Relaxed surfaces of TiTcGe (P-62m)

Miller indices refer to the conventional cell with roughly a = 6.9 Å, c = 3.3 Å. A slab's termination, or an adsorbate's site, needn't be the most stable one. Unless it was free, the lattice is the bulk crystal's, which may come from another functional.

A (11-21) slab (9 Ge, 9 Tc and 9 Ti atoms), relaxed in RPBE with the first 9 atoms held:
27
Lattice="7.7109 0 0 -1.7274 7.5149 0 0 0 20.6958" pbc="T T F"
Ge 2.128 2.673 9.748
Tc 0.587 0.737 9.817
Ti 4.812 6.043 10.218
Tc 4.501 3.093 10.313
Tc 2.006 5.079 10.313
Ti 3.393 0.368 10.713
Ti -0.402 3.389 10.713
Ge 5.983 1.059 10.947
Ge -0.309 6.069 10.947
Ge 0.769 0.966 7.042
Tc 5.241 6.582 7.622
Tc 3.049 1.222 8.072
Tc 0.508 3.245 8.072
Ti 3.309 4.156 8.088
Ge 5.924 4.205 8.273
Ge 2.771 6.715 8.273
Ti 6.107 1.451 8.385
Ti 0.046 6.277 8.385
Tc 1.969 2.473 12.209
Ti 0.295 0.371 12.514
Tc 5.9 4.83 12.511
Tc 3.386 6.832 12.511
Ge 3.489 4.382 12.605
Ti 4.853 2.162 12.891
Ti 1.019 5.214 12.891
Ge 2.886 0.328 13.393
Ge -0.327 2.886 13.393

A (11-21) slab (9 Ge, 9 Tc and 9 Ti atoms), relaxed in RPBE with the first 14 atoms held:
27
Lattice="7.7109 0 0 -1.7274 7.5149 0 0 0 20.6958" pbc="T T F"
Ge 0.769 0.966 5.792
Tc 5.241 6.582 6.372
Tc 3.049 1.222 6.822
Tc 0.508 3.245 6.822
Ti 3.309 4.156 6.838
Ge 5.924 4.205 7.023
Ge 2.771 6.715 7.023
Ti 6.107 1.451 7.135
Ti 0.046 6.277 7.135
Ge 2.128 2.673 8.498
Tc 0.587 0.737 8.567
Ti 4.812 6.043 8.968
Tc 4.501 3.093 9.063
Tc 2.006 5.079 9.063
Ti 3.52 0.355 9.314
Ti -0.443 3.51 9.314
Ge 6.053 1.082 9.675
Ge -0.302 6.141 9.675
Tc 1.987 2.496 10.961
Tc 5.897 4.873 11.247
Tc 3.428 6.838 11.247
Ti 0.281 0.353 11.273
Ge 3.499 4.394 11.434
Ti 4.835 2.165 11.584
Ti 1.026 5.197 11.584
Ge 2.899 0.324 12.034
Ge -0.333 2.898 12.034

A (11-21) slab (9 Ge, 9 Tc and 9 Ti atoms), relaxed in RPBE with the first 15 atoms held:
27
Lattice="7.7109 0 0 -1.7274 7.5149 0 0 0 20.6958" pbc="T T F"
Ge 2.886 0.328 6.053
Ge -0.327 2.886 6.053
Ti 4.853 2.162 6.554
Ti 1.019 5.214 6.554
Ge 3.489 4.382 6.841
Ti 0.295 0.371 6.932
Tc 5.9 4.83 6.935
Tc 3.386 6.832 6.935
Tc 1.969 2.473 7.237
Ge 5.983 1.059 8.498
Ge -0.309 6.069 8.498
Ti 3.393 0.368 8.733
Ti -0.402 3.389 8.733
Tc 4.501 3.093 9.132
Tc 2.006 5.079 9.132
Ti 4.729 5.94 9.174
Ge 2.088 2.622 9.603
Tc 0.535 0.672 9.683
Ti 6.086 1.418 11.073
Ti 0.018 6.249 11.073
Ge 5.9 4.182 11.189
Ge 2.754 6.686 11.189
Tc 3.025 1.217 11.334
Tc 0.508 3.221 11.334
Ti 3.258 4.092 11.341
Tc 5.218 6.554 11.85
Ge 0.756 0.95 12.413

A (11-21) slab with N added as an adsorbate (9 Ge, 1 N, 9 Tc and 9 Ti atoms), relaxed in RPBE with the first 14 atoms held:
28
Lattice="7.7109 0 0 -1.7274 7.5149 0 0 0 20.6958" pbc="T T F"
Ge 0.769 0.966 5.792
Tc 5.241 6.582 6.372
Tc 3.049 1.222 6.822
Tc 0.508 3.245 6.822
Ti 3.309 4.156 6.838
Ge 5.924 4.205 7.023
Ge 2.771 6.715 7.023
Ti 6.107 1.451 7.135
Ti 0.046 6.277 7.135
Ge 2.128 2.673 8.498
Tc 0.587 0.737 8.567
Ti 4.812 6.043 8.968
Tc 4.501 3.093 9.063
Tc 2.006 5.079 9.063
Ti 3.475 0.406 9.254
Ti -0.383 3.478 9.254
Ge 6.05 1.059 9.695
Ge -0.323 6.134 9.695
Tc 1.977 2.483 10.94
Ge 3.465 4.352 11.227
Ti 0.306 0.384 11.397
Tc 5.852 4.988 11.367
Tc 3.551 6.82 11.367
Ti 4.853 2.17 11.618
Ti 1.028 5.216 11.618
Ge 2.961 0.342 12.05
Ge -0.33 2.963 12.05
N 5.215 6.549 12.314

A (11-21) slab with N added as an adsorbate (9 Ge, 1 N, 9 Tc and 9 Ti atoms), relaxed in RPBE with the first 15 atoms held:
28
Lattice="7.7109 0 0 -1.7274 7.5149 0 0 0 20.6958" pbc="T T F"
Ge 2.886 0.328 6.053
Ge -0.327 2.886 6.053
Ti 4.853 2.162 6.554
Ti 1.019 5.214 6.554
Ge 3.489 4.382 6.841
Ti 0.295 0.371 6.932
Tc 5.9 4.83 6.935
Tc 3.386 6.832 6.935
Tc 1.969 2.473 7.237
Ge 5.983 1.059 8.498
Ge -0.309 6.069 8.498
Ti 3.393 0.368 8.733
Ti -0.402 3.389 8.733
Tc 4.501 3.093 9.132
Tc 2.006 5.079 9.132
Ti 4.715 5.967 9.215
Ge 2.143 2.589 9.583
Tc 0.527 0.707 9.651
Ti 6.065 1.487 11.07
Ge 5.979 4.214 11.134
Ti 0.106 6.252 11.082
Tc 3.033 1.216 11.334
Tc 0.588 3.285 11.276
Ti 3.383 4.078 11.393
Ge 2.809 6.767 11.366
N 1.648 5.031 11.453
Tc 5.217 6.546 11.833
Ge 0.726 0.98 12.347
